Relaxed structures: amorphous Si78B22 oxynitride with 45% N

A learned potential made each cell by melting and quenching, and DFT then relaxed it at 0 K.

A cell of the glass, with its volume free (B8N28O34Si32), relaxed in r2SCAN+rVV10:
102
Lattice="11.1727 0 0 0 11.1727 0 0 0 11.1727" pbc="T T T"
B 5.098 1.14 0.03
Si 5.009 3.703 0.348
N 1.491 4.984 0.285
O 0.486 10.129 0.256
N 10.498 6.366 0.516
Si 1.929 10.781 0.633
N 3.356 3.4 0.669
O 7.625 9.046 0.708
B 3.045 2.064 1.048
B 2.546 4.604 0.99
N 4.226 1.187 1.194
N 1.63 1.465 1.256
Si 8.997 0.895 1.427
O 7.567 1.69 1.473
O 7.418 5.91 1.47
B 0.403 1.843 1.686
N 2.88 9.971 1.671
N 5.725 3.772 1.966
O 9.979 8.528 1.973
Si 8.54 9.211 2.002
N 10.257 2.017 2.116
Si 10.714 7.078 2.115
N 3.165 5.278 2.196
Si 4.08 10.922 2.253
O 8.838 10.774 2.362
N 1.108 7.24 2.548
Si 6.802 2.547 2.609
O 5.596 10.305 2.566
Si 6.914 5.035 2.717
Si 4.412 4.475 3.014
N 7.975 3.747 3.105
Si 2.329 6.434 3.114
N 7.671 8.49 3.247
Si 9.416 2.879 3.497
O 3.707 0.49 3.704
N 5.576 5.601 3.656
N 9.869 6.512 3.654
Si 6.33 9.463 3.738
O 3.87 3.201 3.836
N 6.137 1.741 3.927
O 8.784 1.577 4.27
O 10.414 3.84 4.287
Si 8.705 7.611 4.3
O 5.224 8.395 4.263
Si 4.452 1.748 4.35
N 3.202 6.546 4.587
Si 4.867 6.868 4.649
Si 10.55 5.398 4.808
Si 7.353 1.032 4.917
O 0.978 5.507 5.008
N 7.056 10.494 4.979
O 7.662 6.607 5.072
O 9.225 8.745 5.397
Si 2.297 5.86 5.936
N 4.237 1.872 6.011
Si 8.026 9.596 6.141
O 5.292 6.733 6.214
O 2.994 4.414 6.337
O 9.885 5.556 6.296
O 7.34 1.703 6.414
Si 6.875 6.882 6.474
O 5.587 4.24 6.577
Si 4.168 3.426 6.753
O 7.171 8.409 6.853
O 8.46 10.733 7.191
N 2.018 6.746 7.268
Si 4.364 1.089 7.527
B 6.528 4.498 7.484
N 7.416 5.612 7.5
Si 7.472 0.744 7.749
Si 9.151 5.445 7.732
O 3.106 0.113 7.779
N 5.818 0.371 8.109
N 4.259 2.687 8.317
O 9.234 3.922 8.304
O 6.587 3.537 8.598
Si 1.638 7.496 8.599
O 1.791 9.108 8.674
O 9.721 6.467 8.816
Si 2.898 10.237 9.008
N 8.319 1.581 9.057
O 10.334 11.163 9.067
B 5.374 2.79 9.16
O 4.322 9.495 9.202
Si 8.151 3.259 9.298
N 7.128 9.507 9.269
Si 5.743 10.302 9.379
B 9.344 0.76 9.682
N 0.864 6.995 9.973
Si 10.346 7.2 10.174
N 9.637 8.733 10.197
O 7.538 6.942 10.293
Si 7.89 8.592 10.34
O 2.49 11.133 10.289
N 5.518 2.404 10.529
Si 10.381 10.237 10.467
O 8.033 4.227 10.612
O 5.55 11.128 10.785
O 5.589 5.102 10.869
N 9.395 0.391 11.075
Si 7.172 5.591 11.059
B 0.693 6.004 11.129

A cell of the glass, with its volume free (B8N28O34Si32), relaxed in r2SCAN+rVV10:
102
Lattice="10.7385 0 0 0 10.7385 0 0 0 10.7385" pbc="T T T"
Si 6.398 7.637 0.015
Si 7.531 9.773 0.002
Si 2.955 4.584 0.136
N 8.082 8.139 0.249
O 3.228 9.479 0.409
N 4.788 0.903 0.558
N 9.965 5.8 0.665
Si 4.74 9.951 0.792
Si 6.356 1.433 0.915
Si 9.688 4.063 0.926
Si 1.907 10.311 0.903
O 2.169 1.184 0.972
O 3.67 3.386 0.988
O 7.477 0.227 1.095
O 2.022 5.482 1.093
O 0.42 3.357 1.178
Si 3.588 1.82 1.388
N 8.371 2.997 1.403
O 5.64 7.203 1.393
Si 0.643 6.146 1.509
N 0.672 7.325 2.542
N 1.663 9.727 2.479
N 5.175 9.711 2.527
N 6.282 1.754 2.623
Si 0.471 3.18 2.815
Si 5.154 7.953 2.794
Si 7.682 2.629 2.949
O 3.557 7.629 2.945
O 3.795 1.368 2.957
N 9.894 4.261 3.091
Si 1.995 8.113 3.128
N 0.206 1.541 3.23
Si 5.187 0.557 3.349
O 1.971 3.583 3.301
Si 0.955 0.019 3.586
N 7.355 4.166 3.713
B 9.767 1.038 3.89
O 6.101 7.224 3.915
B 8.807 4.323 3.964
N 10.07 10.346 4.138
O 4.518 3.776 4.223
N 8.608 1.788 4.27
B 9.11 9.471 4.537
Si 2.926 3.895 4.573
O 2.143 0.146 4.686
O 1.753 7.932 4.755
Si 6.017 3.976 4.866
O 5.367 0.473 4.978
N 8.081 8.807 4.96
O 2.387 5.324 5.145
O 9.039 4.096 5.43
O 10.525 6.166 5.43
Si 6.537 6.757 5.446
Si 1.37 6.556 5.522
O 2.701 2.698 5.659
O 5.749 5.363 5.65
Si 8.357 2.525 5.847
Si 2.076 1.224 5.859
N 6.631 2.698 5.911
O 0.48 1.367 6.087
Si 6.009 1.139 6.359
Si 9.421 5.466 6.374
N 5.912 8.029 6.402
Si 7.223 9.134 6.368
N 7.938 6.288 6.561
O 3.599 8.782 6.727
N 7.297 0.072 6.85
B 4.633 7.909 7.017
O 1.511 6.917 7.094
O 2.708 0.613 7.196
N 9.12 2.207 7.37
O 4.934 1.297 7.579
Si 10.589 1.257 7.567
O 10.102 4.739 7.64
Si 2.647 7.862 7.728
N 8.043 8.644 7.823
B 3.609 1.342 7.929
N 4.088 6.903 7.941
Si 8.482 10.242 8.092
N 10.247 10.39 8.071
Si 7.691 7.013 8.168
Si 9.852 3.388 8.513
N 0.581 2.412 8.606
N 5.436 4.196 8.65
O 1.877 8.902 8.683
O 3.106 2.113 8.935
Si 4.939 5.79 8.969
B 1.888 2.788 9.079
O 8.855 6.357 9.079
Si 0.439 9.412 9.223
N 6.357 6.716 9.313
B 5.98 3.339 9.446
O 8.159 10.709 9.581
O 2 4.005 9.699
O 10.504 8.088 9.852
N 9.104 3.583 10.01
O 4.001 5.665 10.304
N 6.698 2.556 10.357
Si 9.356 7.101 10.418
N 5.894 9.266 10.501
O 0.727 10.294 10.546
B 8.027 2.989 10.724
